Relaxed structures from a DFT study of Ti(N(CH3)2)Cp adsorbed on Al-terminated γ-TiAl(110)

They can include metastable forms and reference structures, such as a clean host or a free molecule. Learned potentials proposed many of the starting structures, and made any amorphous part.

A slab (Al48C7H11NTi37, net moment 0.6 μB), relaxed in rev-vdW-DF2 with the first 48 atoms held:
104
Lattice="12.1905 0 0 -4.0635 11.2331 0 0 0 25" pbc="T T F"
Al 0 1.404 6
Al 4.064 1.404 6
Al 8.127 1.404 6
Al 0 4.212 6
Al 4.064 4.212 6
Al 8.127 4.212 6
Al 0 7.021 6
Al 4.064 7.021 6
Al 8.127 7.021 6
Al 0 9.829 6
Al 4.064 9.829 6
Al 8.127 9.829 6
Ti 2.032 0 7.404
Ti 6.095 0 7.404
Ti 10.159 0 7.404
Ti 2.032 2.808 7.404
Ti 6.095 2.808 7.404
Ti 10.159 2.808 7.404
Ti -2.032 5.617 7.404
Ti 2.032 5.617 7.404
Ti 6.095 5.617 7.404
Ti -2.032 8.425 7.404
Ti 2.032 8.425 7.404
Ti 6.095 8.425 7.404
Al 0 1.404 8.808
Al 4.064 1.404 8.808
Al 8.127 1.404 8.808
Al 0 4.212 8.808
Al 4.064 4.212 8.808
Al 8.127 4.212 8.808
Al 0 7.021 8.808
Al 4.064 7.021 8.808
Al 8.127 7.021 8.808
Al 0 9.829 8.808
Al 4.064 9.829 8.808
Al 8.127 9.829 8.808
Ti 2.032 0 10.212
Ti 6.095 0 10.212
Ti 10.159 0 10.212
Ti 2.032 2.808 10.212
Ti 6.095 2.808 10.212
Ti 10.159 2.808 10.212
Ti -2.032 5.617 10.212
Ti 2.032 5.617 10.212
Ti 6.095 5.617 10.212
Ti -2.032 8.425 10.212
Ti 2.032 8.425 10.212
Ti 6.095 8.425 10.212
Al 0.001 1.404 11.634
Al 4.064 1.405 11.631
Al 8.125 1.396 11.626
Al -0.001 4.214 11.639
Al 4.066 4.225 11.633
Al 8.126 4.209 11.617
Al -0.008 7.006 11.633
Al 8.133 7.024 11.632
Al -0.003 9.832 11.627
Al 4.062 9.818 11.623
Al 8.13 9.833 11.646
Al 4.07 7.029 11.662
Ti 2.038 0.002 13.046
Ti 2.042 2.818 13.043
Ti 6.081 2.811 13.025
Ti 10.159 2.791 13.037
Ti -1.999 8.42 13.037
Ti 1.966 8.412 13.039
Ti 2.032 11.212 13.047
Ti 2.044 5.633 13.072
Ti 6.112 5.637 13.052
Ti 10.121 5.618 13.061
Ti 6.128 8.43 13.069
Ti 6.087 11.216 13.055
Al 8.099 1.398 14.326
Al 8.13 4.172 14.312
Al 4.037 9.794 14.343
Al 0.021 1.409 14.352
Al 4.069 1.404 14.354
Al -0.01 4.213 14.357
Al 4.073 4.219 14.364
Al -0.03 7.005 14.381
Al 4.059 7.035 14.44
Al -0.007 9.83 14.373
Al 8.17 9.856 14.412
Al 8.167 7.011 14.521
Ti 6.17 8.491 15.892
N 7.76 7.085 16.442
H 6.298 5.539 16.493
H 9.899 0.286 16.601
H 3.494 10.152 16.651
H -2.814 8.411 16.814
H 7.939 5.023 16.972
C 7.205 5.856 17.029
C 4.463 9.794 17.01
C 5.665 10.556 17.078
H 9.678 6.716 17.282
C 8.913 7.515 17.25
C 4.664 8.582 17.738
C 6.606 9.823 17.831
H 3.917 7.808 17.905
H 7.625 10.133 18.048
H 6.957 5.996 18.096
H 8.616 7.739 18.291
C 5.981 8.614 18.251
H 6.438 7.846 18.869

A slab (Al48C7H11NTi37, net moment 0.6 μB), relaxed in rev-vdW-DF2 with the first 48 atoms held:
104
Lattice="12.1905 0 0 -4.0635 11.2331 0 0 0 25" pbc="T T F"
Al 0 1.404 6
Al 4.064 1.404 6
Al 8.127 1.404 6
Al 0 4.212 6
Al 4.064 4.212 6
Al 8.127 4.212 6
Al 0 7.021 6
Al 4.064 7.021 6
Al 8.127 7.021 6
Al 0 9.829 6
Al 4.064 9.829 6
Al 8.127 9.829 6
Ti 2.032 0 7.404
Ti 6.095 0 7.404
Ti 10.159 0 7.404
Ti 2.032 2.808 7.404
Ti 6.095 2.808 7.404
Ti 10.159 2.808 7.404
Ti -2.032 5.617 7.404
Ti 2.032 5.617 7.404
Ti 6.095 5.617 7.404
Ti -2.032 8.425 7.404
Ti 2.032 8.425 7.404
Ti 6.095 8.425 7.404
Al 0 1.404 8.808
Al 4.064 1.404 8.808
Al 8.127 1.404 8.808
Al 0 4.212 8.808
Al 4.064 4.212 8.808
Al 8.127 4.212 8.808
Al 0 7.021 8.808
Al 4.064 7.021 8.808
Al 8.127 7.021 8.808
Al 0 9.829 8.808
Al 4.064 9.829 8.808
Al 8.127 9.829 8.808
Ti 2.032 0 10.212
Ti 6.095 0 10.212
Ti 10.159 0 10.212
Ti 2.032 2.808 10.212
Ti 6.095 2.808 10.212
Ti 10.159 2.808 10.212
Ti -2.032 5.617 10.212
Ti 2.032 5.617 10.212
Ti 6.095 5.617 10.212
Ti -2.032 8.425 10.212
Ti 2.032 8.425 10.212
Ti 6.095 8.425 10.212
Al -0.006 1.4 11.632
Al 8.136 1.419 11.633
Al 0.001 4.216 11.618
Al 4.061 4.2 11.633
Al 8.128 4.21 11.639
Al 0.002 7.029 11.626
Al 4.063 7.019 11.631
Al 8.126 7.021 11.634
Al 0.002 9.84 11.623
Al 4.067 9.826 11.626
Al 8.124 9.825 11.645
Al 4.057 1.396 11.662
Ti 6.161 0.013 13.04
Ti 10.127 0.004 13.036
Ti -2.032 5.634 13.037
Ti 2.046 5.614 13.025
Ti 6.085 5.606 13.043
Ti 2.032 8.446 13.047
Ti 6.089 8.422 13.045
Ti 2.015 2.787 13.052
Ti 6.083 2.791 13.072
Ti 10.197 2.807 13.061
Ti -2.023 8.442 13.056
Ti -2.067 11.228 13.069
Al -0.002 4.253 14.313
Al 0.029 7.027 14.326
Al 0.027 9.864 14.343
Al 4.067 1.388 14.44
Al 8.158 1.42 14.381
Al 4.054 4.205 14.364
Al 8.137 4.212 14.357
Al 4.058 7.021 14.354
Al 8.105 7.015 14.351
Al 4.072 9.828 14.373
Al 8.083 9.8 14.412
Al -0.04 1.414 14.521
Ti -2.11 11.163 15.892
N 0.364 1.337 16.442
H 1.83 2.881 16.496
H -1.762 8.134 16.592
H 0.57 9.518 16.66
H 10.934 0.015 16.81
C 0.922 2.564 17.031
H 0.19 3.398 16.976
C -0.403 9.866 17.017
C -1.6 9.096 17.073
C 11.399 0.91 17.248
H 10.636 1.711 17.278
C -0.616 11.074 17.748
C -2.551 9.82 17.822
H 4.187 0.619 17.923
H 8.62 9.503 18.031
H 1.169 2.421 18.098
H 11.693 0.684 18.29
C -1.937 11.032 18.253
H 1.661 0.56 18.871

A slab (Al48C7H11NTi37, net moment 0.6 μB), relaxed in rev-vdW-DF2 with the first 48 atoms held:
104
Lattice="12.1905 0 0 -4.0635 11.2331 0 0 0 25" pbc="T T F"
Al 0 1.404 6
Al 4.064 1.404 6
Al 8.127 1.404 6
Al 0 4.212 6
Al 4.064 4.212 6
Al 8.127 4.212 6
Al 0 7.021 6
Al 4.064 7.021 6
Al 8.127 7.021 6
Al 0 9.829 6
Al 4.064 9.829 6
Al 8.127 9.829 6
Ti 2.032 0 7.404
Ti 6.095 0 7.404
Ti 10.159 0 7.404
Ti 2.032 2.808 7.404
Ti 6.095 2.808 7.404
Ti 10.159 2.808 7.404
Ti -2.032 5.617 7.404
Ti 2.032 5.617 7.404
Ti 6.095 5.617 7.404
Ti -2.032 8.425 7.404
Ti 2.032 8.425 7.404
Ti 6.095 8.425 7.404
Al 0 1.404 8.808
Al 4.064 1.404 8.808
Al 8.127 1.404 8.808
Al 0 4.212 8.808
Al 4.064 4.212 8.808
Al 8.127 4.212 8.808
Al 0 7.021 8.808
Al 4.064 7.021 8.808
Al 8.127 7.021 8.808
Al 0 9.829 8.808
Al 4.064 9.829 8.808
Al 8.127 9.829 8.808
Ti 2.032 0 10.212
Ti 6.095 0 10.212
Ti 10.159 0 10.212
Ti 2.032 2.808 10.212
Ti 6.095 2.808 10.212
Ti 10.159 2.808 10.212
Ti -2.032 5.617 10.212
Ti 2.032 5.617 10.212
Ti 6.095 5.617 10.212
Ti -2.032 8.425 10.212
Ti 2.032 8.425 10.212
Ti 6.095 8.425 10.212
Al 0 1.397 11.637
Al 4.061 1.405 11.616
Al 8.129 1.401 11.637
Al -0.005 4.213 11.636
Al 4.065 4.216 11.63
Al 8.13 4.217 11.626
Al 0.001 7.016 11.648
Al 4.062 7.018 11.626
Al 8.127 7.033 11.622
Al 0.004 9.823 11.633
Al 4.057 9.843 11.632
Al 8.133 9.825 11.662
Ti 2.031 2.808 13.031
Ti 6.098 2.812 13.021
Ti 10.152 2.812 13.05
Ti 2.038 5.617 13.047
Ti 6.105 5.638 13.044
Ti 2.067 8.428 13.038
Ti 6.031 8.44 13.038
Ti 10.14 5.633 13.058
Ti -2.003 8.422 13.07
Ti -2.016 11.215 13.055
Ti 1.994 11.223 13.058
Ti 6.108 11.223 13.074
Al 4.074 1.442 14.313
Al 4.07 4.22 14.345
Al 8.104 4.209 14.333
Al 8.099 7.06 14.344
Al 0.005 1.407 14.365
Al 8.112 1.399 14.354
Al 0.016 4.212 14.351
Al 0.039 6.994 14.412
Al 4.062 7.018 14.373
Al 4.036 9.844 14.381
Al 8.12 9.821 14.441
Al 0.041 9.835 14.522
Ti -1.964 8.364 15.891
N -0.37 9.767 16.442
H 2.238 0.087 16.491
H 9.905 5.339 16.622
H 7.554 6.689 16.638
H 1.238 8.432 16.822
H 3.882 0.596 16.967
C 8.517 7.059 17
C -0.919 11.001 17.026
C 9.723 6.305 17.088
C 0.778 9.332 17.255
H 1.548 10.126 17.288
C 8.7 8.278 17.721
C -1.541 7.05 17.847
H 7.947 9.047 17.874
H -0.523 6.749 18.078
H -1.165 10.864 18.094
C -2.179 8.259 18.25
H 0.476 9.111 18.295
H -1.734 9.034 18.867

A slab (Al48C7H11NTi37, net moment 0.6 μB), relaxed in rev-vdW-DF2 with the first 48 atoms held:
104
Lattice="12.1905 0 0 -4.0635 11.2331 0 0 0 25" pbc="T T F"
Al 0 1.404 6
Al 4.064 1.404 6
Al 8.127 1.404 6
Al 0 4.212 6
Al 4.064 4.212 6
Al 8.127 4.212 6
Al 0 7.021 6
Al 4.064 7.021 6
Al 8.127 7.021 6
Al 0 9.829 6
Al 4.064 9.829 6
Al 8.127 9.829 6
Ti 2.032 0 7.404
Ti 6.095 0 7.404
Ti 10.159 0 7.404
Ti 2.032 2.808 7.404
Ti 6.095 2.808 7.404
Ti 10.159 2.808 7.404
Ti -2.032 5.617 7.404
Ti 2.032 5.617 7.404
Ti 6.095 5.617 7.404
Ti -2.032 8.425 7.404
Ti 2.032 8.425 7.404
Ti 6.095 8.425 7.404
Al 0 1.404 8.808
Al 4.064 1.404 8.808
Al 8.127 1.404 8.808
Al 0 4.212 8.808
Al 4.064 4.212 8.808
Al 8.127 4.212 8.808
Al 0 7.021 8.808
Al 4.064 7.021 8.808
Al 8.127 7.021 8.808
Al 0 9.829 8.808
Al 4.064 9.829 8.808
Al 8.127 9.829 8.808
Ti 2.032 0 10.212
Ti 6.095 0 10.212
Ti 10.159 0 10.212
Ti 2.032 2.808 10.212
Ti 6.095 2.808 10.212
Ti 10.159 2.808 10.212
Ti -2.032 5.617 10.212
Ti 2.032 5.617 10.212
Ti 6.095 5.617 10.212
Ti -2.032 8.425 10.212
Ti 2.032 8.425 10.212
Ti 6.095 8.425 10.212
Al -0.001 1.406 11.639
Al 4.066 1.417 11.633
Al 8.126 1.401 11.617
Al -0.008 4.197 11.633
Al 8.133 4.216 11.632
Al -0.003 7.024 11.626
Al 4.062 7.01 11.623
Al 8.13 7.025 11.646
Al 0.001 9.831 11.631
Al 4.061 9.821 11.626
Al 8.128 9.829 11.634
Al 4.07 4.221 11.662
Ti 2.042 0.01 13.043
Ti 6.081 0.003 13.025
Ti -1.999 5.612 13.036
Ti 1.966 5.604 13.039
Ti -2.025 8.427 13.046
Ti 2.032 8.404 13.047
Ti 6.096 11.216 13.037
Ti 2.044 2.825 13.072
Ti 6.112 2.83 13.052
Ti 10.121 2.81 13.061
Ti 6.13 5.622 13.069
Ti 6.087 8.408 13.056
Al 8.13 1.364 14.313
Al 4.037 6.986 14.343
Al 4.035 9.823 14.326
Al -0.01 1.405 14.357
Al 4.073 1.411 14.364
Al -0.03 4.197 14.381
Al 4.06 4.228 14.44
Al -0.008 7.022 14.373
Al 8.171 7.049 14.412
Al 0.006 9.829 14.354
Al 8.149 9.835 14.351
Al 8.168 4.203 14.521
Ti 6.172 5.685 15.892
N 7.763 4.279 16.442
H 6.3 2.734 16.496
H 5.833 8.713 16.597
H 3.495 7.341 16.655
H 9.381 5.605 16.81
H 7.942 2.218 16.974
C 7.208 3.051 17.031
C 4.465 6.986 17.013
C 5.666 7.751 17.076
C 8.917 4.71 17.249
H 9.682 3.911 17.28
C 4.67 5.776 17.743
C 6.61 7.021 17.827
H 3.926 5.001 17.912
H 7.629 7.333 18.041
H 6.961 3.193 18.098
H 8.621 4.936 18.29
C 5.989 5.811 18.252
H 6.449 5.046 18.87
